Relaxed surfaces of Mg2Zr5O12 (P1)

Miller indices refer to the conventional cell with roughly a = 6.2 Å, b = 6.2 Å, c = 6.2 Å, alpha = 99.6°, beta = 99.6°, gamma = 99.6°. A slab's termination, or an adsorbate's site, needn't be the most stable one. Unless it was free, the lattice is the bulk crystal's, which may come from another functional.

A (10-2) slab (8 Mg, 48 O and 20 Zr atoms), relaxed in r2SCAN with the first 35 atoms held:
76
Lattice="6.2016 0 0 -2.9723 12.3342 0 0 0 25.5377" pbc="T T F"
O 4.099 3.773 10.498
O 1.416 9.153 10.725
O 1.219 12.073 10.7
O -2.139 10.522 10.796
Mg 0.207 7.046 11.193
Zr 3.314 8.585 11.241
Mg 0.031 0.014 11.283
Zr -0.059 3.761 11.317
Zr -0.127 10.553 11.291
Zr 3.319 1.716 11.438
Zr 3.126 5.272 11.52
O 5.396 1.837 11.768
O 1.898 3.308 11.938
O 2.015 0.251 11.988
O -0.826 5.479 12.071
O -0.869 8.559 12.055
O 2.01 6.991 12.292
O 2.805 12.072 13.246
O 0.331 10.554 13.284
O 3.151 9.028 13.371
O 3.44 2.075 13.598
O 3.243 4.995 13.572
O -0.115 3.443 13.668
Zr 5.337 1.507 14.114
Mg -0.742 12.301 14.066
Zr 1.897 3.475 14.164
Mg -0.918 5.27 14.156
Zr -1.008 9.017 14.19
Zr 2.371 6.971 14.311
Zr 2.178 10.528 14.393
O 4.447 7.093 14.641
O 0.95 8.564 14.811
O 1.155 1.481 14.928
O 1.066 5.507 14.86
O -1.774 10.735 14.944
O 4.707 1.678 7.531
O -0.87 12.316 7.63
O 2.155 6.966 7.837
O 2.122 10.707 7.781
O 2.352 4.013 7.862
O -1.078 5.218 7.859
Zr 4.212 3.392 8.407
Zr 0.925 5.39 8.419
Zr 3.977 0.037 8.505
Mg 1.16 1.782 8.474
Mg 4.188 6.977 8.495
Zr 1.414 8.806 8.637
Zr -2.124 10.954 8.595
O 3.467 8.871 9.007
O -0.041 7.396 9.096
O -0.153 10.322 9.088
O 0.104 0.297 9.307
O 0.105 3.303 9.274
O 2.928 1.746 9.449
O 1.284 5.362 10.417
O 3.776 6.795 10.423
O 1.029 12.186 15.201
O 4.852 4.809 16.028
O 5.12 1.96 16.147
O 2.148 3.553 16.312
O 2.511 7.274 16.503
O -1.142 8.723 16.492
O 2.333 10.173 16.475
Zr 4.483 6.597 16.876
Zr 0.84 8.72 16.929
Mg -1.868 10.618 16.935
Mg 1.532 5.446 16.99
Zr 0.932 1.908 17.052
Zr 1.334 12.252 17.159
Zr 4.166 3.427 17.361
O 0.157 0.032 17.575
O 0.183 6.842 17.648
O 3.022 1.471 17.744
O 0.113 10.678 17.659
O 3.45 5.25 18.072
O -0.157 3.165 18.161

A (02-1) slab (8 Mg, 48 O and 20 Zr atoms), relaxed in r2SCAN with the first 36 atoms held:
76
Lattice="6.0644 0 0 2.9182 12.3787 0 0 0 25.7967" pbc="T T F"
O 1.12 2.02 10.613
O 7.262 5.132 10.584
O 3.79 7.169 10.729
O 7.186 8.706 10.805
O 3.883 10.27 10.76
Zr 5.041 5.335 11.158
Zr 5.22 8.725 11.297
Zr 5.153 1.922 11.43
Mg 8.007 10.539 11.408
Mg 1.902 6.908 11.476
Zr 4.717 12.366 11.482
O 5.85 0.034 11.628
Zr 2.002 3.574 11.62
O 3.218 1.554 12.026
O 6.067 10.819 12.023
O 5.867 3.703 12.219
O 5.914 6.829 12.247
O 3.318 5.122 12.442
O 4.816 8.889 13.355
O 2.094 7.309 13.54
O 8.236 10.42 13.511
O 1.846 0.079 13.657
O 5.242 1.616 13.733
O 1.939 3.18 13.687
Zr 6.015 10.624 14.086
Zr 3.276 1.635 14.225
Mg 6.063 3.449 14.335
Zr 2.773 5.277 14.409
Zr 6.127 7.211 14.357
Mg 2.876 12.197 14.403
Zr 2.976 8.863 14.547
O 6.824 5.323 14.555
O 4.123 3.729 14.95
O 4.192 6.842 14.953
O 6.841 8.992 15.146
O 6.888 12.118 15.174
O 5.949 10.626 7.603
O 3.07 1.834 7.67
O 3.021 12.259 7.686
O 2.998 9.01 7.822
O 2.989 5.045 7.936
O 6.146 3.382 7.996
Zr 4.083 0.046 8.239
Zr 4.2 3.419 8.394
Mg 1.023 1.611 8.49
Mg 7.079 5.143 8.563
Zr 3.607 7.017 8.638
Zr 7.101 9.111 8.642
Zr 3.981 10.678 8.604
O 7.662 7.097 8.672
O 5.142 5.638 9.127
O 5.16 8.589 9.11
O 7.83 10.843 9.407
O 4.864 1.47 9.455
O 5.204 12.261 9.481
O 3.84 3.632 10.429
O 4.317 10.351 15.403
O 2.881 1.731 16.284
O 6.353 3.226 16.316
O 0.182 0.138 16.438
O 6.277 6.97 16.548
O 2.743 5.372 16.599
O 2.842 8.433 16.616
Mg 6.855 5.067 16.939
Zr 4.333 6.955 17.08
Zr 4.184 0.095 17.223
Zr 3.913 3.54 17.153
Mg 6.968 8.841 17.157
Zr 3.884 10.52 17.345
Zr 1.025 1.814 17.422
O 7.91 10.63 17.793
O 5 5.133 17.873
O 5.04 8.869 17.881
O 5.213 11.974 17.964
O 4.986 1.771 18.082
O 2.262 3.198 18.273

A (2-10) slab (8 Mg, 48 O and 20 Zr atoms), relaxed in r2SCAN with the first 35 atoms held:
76
Lattice="6.1229 0 0 -2.9801 12.5383 0 0 0 25.4327" pbc="T T F"
O 1.151 2.112 10.479
O 1.348 5.189 10.467
O 3.95 7.344 10.697
O -1.918 10.555 10.694
O 1.263 8.913 10.807
Zr -0.941 5.417 11.035
Zr 1.986 7.053 11.212
Mg -0.809 8.878 11.194
Mg 2.203 10.751 11.286
Zr 1.913 0.072 11.373
Zr 5.236 2.045 11.385
Zr 2.213 3.587 11.538
O 6.007 0.12 11.802
O 3.286 1.658 11.864
O 0.359 11.296 11.948
O -0.078 3.807 12.117
O 3.343 5.353 12.208
O 0.045 6.783 12.196
O -0.979 9.072 13.225
O 2.24 7.505 13.342
O 2.437 10.582 13.329
O 1.896 0.199 13.56
O 2.151 3.41 13.557
O 5.333 1.768 13.67
Zr 0.148 10.81 13.897
Mg 3.26 1.733 14.056
Mg 0.149 3.606 14.148
Zr 3.075 12.445 14.074
Zr 3.002 5.465 14.235
Zr 0.202 7.437 14.248
Zr 3.302 8.98 14.401
O 0.973 5.513 14.664
O 4.375 7.051 14.726
O 4.428 4.15 14.811
O 1.011 9.199 14.979
O 0.038 0.073 7.479
O 0.094 10.832 7.626
O 2.992 1.867 7.724
O 3.09 9.121 7.768
O 3.127 5.358 7.855
O 0.214 3.453 7.977
Zr 4.125 0.132 8.167
Mg 4.263 3.702 8.313
Zr 0.994 1.677 8.385
Mg 1.163 5.26 8.474
Zr 3.813 7.16 8.535
Zr -1.847 10.682 8.64
Zr 1.203 9.31 8.681
O -0.792 8.798 8.943
O 1.803 7.263 9.006
O -0.733 5.893 9.061
O 2.051 11.045 9.312
O -0.807 12.499 9.322
O 5.055 1.337 9.45
O 4.042 3.703 10.351
O -1.678 10.722 15.093
O 1.119 12.169 15.073
O 0.242 0.42 16.089
O 3.065 1.943 16.056
O 0.351 3.365 16.095
O 2.971 5.609 16.425
O 0.381 7.195 16.511
O 3.232 8.762 16.451
Zr 4.166 3.689 16.849
Zr 0.985 5.189 16.819
Mg -1.669 7.041 16.802
Mg 1.208 9.119 16.983
Zr 4.304 0.264 17.053
Zr -1.895 10.863 17.119
Zr 1.28 1.886 17.195
O -0.868 5.172 17.706
O -0.53 9.703 17.702
O 2.204 11.066 17.66
O 2.292 0.064 17.751
O 5.143 1.943 17.85
O 2.201 3.609 17.894
